Relaxed crystal structures

BSe2 (P21/c), relaxed in HSE06+D3:
{"group": "P2_1/c", "cell": {"a": 7.129, "b": 11.114, "c": 7.8, "beta": 118.03}, "sites": [["B", "4e", 0.0164, 0.132, 0.251], ["B", "4e", 0.1835, 0.6344, 0.7668], ["Se", "4e", 0.0794, 0.1975, 0.7602], ["Se", "4e", 0.2502, 0.5755, 0.2775], ["Se", "4e", 0.2543, 0.035, 0.2762], ["Se", "4e", 0.408, 0.7382, 0.7888]]}

PbB2Se4 (I422), relaxed in HSE06+D3:
{"group": "I422", "cell": {"a": 7.358, "c": 5.436}, "sites": [["Pb", "2a", 0, 0, 0], ["B", "4c", 0, 0.5, 0], ["Se", "8j", 0.1477, 0.6477, 0.25]]}

PbB2Se4 (P21/c), relaxed in HSE06+D3:
{"group": "P2_1/c", "cell": {"a": 6.682, "b": 14.864, "c": 6.355, "beta": 113.3}, "sites": [["Pb", "4e", 0.2961, 0.8907, 0.7594], ["B", "4e", 0.7691, 0.7737, 0.3317], ["B", "4e", 0.9694, 0.9193, 0.0882], ["Se", "4e", 0.5737, 0.768, 0.5108], ["Se", "4e", 0.8693, 0.9045, 0.35], ["Se", "4e", 1.046, 0.6993, 0.4833], ["Se", "4e", 0.7549, 0.0022, 0.8389]]}

Li2B2Se5 (C2/c), relaxed in HSE06+D3:
{"group": "C2/c", "cell": {"a": 10.484, "b": 5.187, "c": 12.154, "beta": 109.51}, "sites": [["Li", "8f", 0.1274, 0.0164, 0.4357], ["B", "8f", 0.1408, 0.445, 0.7076], ["Se", "4e", 0, 0.7654, 0.25], ["Se", "8f", 0.0647, 0.3339, 0.0602], ["Se", "8f", 0.2439, 0.3221, 0.3419]]}

Li2B2Se5 (Cmcm), relaxed in HSE06+D3:
{"group": "Cmcm", "cell": {"a": 16.775, "b": 6.549, "c": 6.969}, "sites": [["Li", "8e", 0.2274, 0, 0], ["B", "8g", 0.0874, 0.3732, 0.25], ["Se", "4c", 0, 0.1819, 0.25], ["Se", "8g", 0.07, 0.6628, 0.25], ["Se", "8g", 0.1965, 0.2772, 0.25]]}

BaB2Se6 (Cmce), relaxed in HSE06+D3:
{"group": "Cmce", "cell": {"a": 11.127, "b": 7.595, "c": 10.07}, "sites": [["Ba", "4a", 0, 0, 0], ["B", "8d", 0.3863, 0, 0], ["Se", "8f", 0, 0.1027, 0.3583], ["Se", "16g", 0.2102, 0.1852, 0.5962]]}

Tl2B2Se7 (C2/c), relaxed in HSE06+D3:
{"group": "C2/c", "cell": {"a": 14.733, "b": 7.435, "c": 11.567, "beta": 117.69}, "sites": [["Tl", "8f", 0.1168, 0.24, 0.0214], ["B", "8f", 0.1168, 0.2804, 0.3511], ["Se", "4e", 0, 0.4582, 0.25], ["Se", "8f", 0.0851, 0.0324, 0.2674], ["Se", "8f", 0.1258, 0.3002, 0.5308], ["Se", "8f", 0.2362, 0.3863, 0.332]]}

AgBSe2 (I-42d), relaxed in HSE06+D3:
{"group": "I-42d", "cell": {"a": 5.717, "c": 8.938}, "sites": [["Ag", "4a", 0, 0, 0], ["B", "4b", 0, 0, 0.5], ["Se", "8d", 0.3304, 0.25, 0.125]]}

SrB2Se4 (I422), relaxed in HSE06+D3:
{"group": "I422", "cell": {"a": 7.402, "c": 5.462}, "sites": [["Sr", "2a", 0, 0, 0], ["B", "4c", 0, 0.5, 0], ["Se", "8j", 0.1466, 0.6466, 0.25]]}
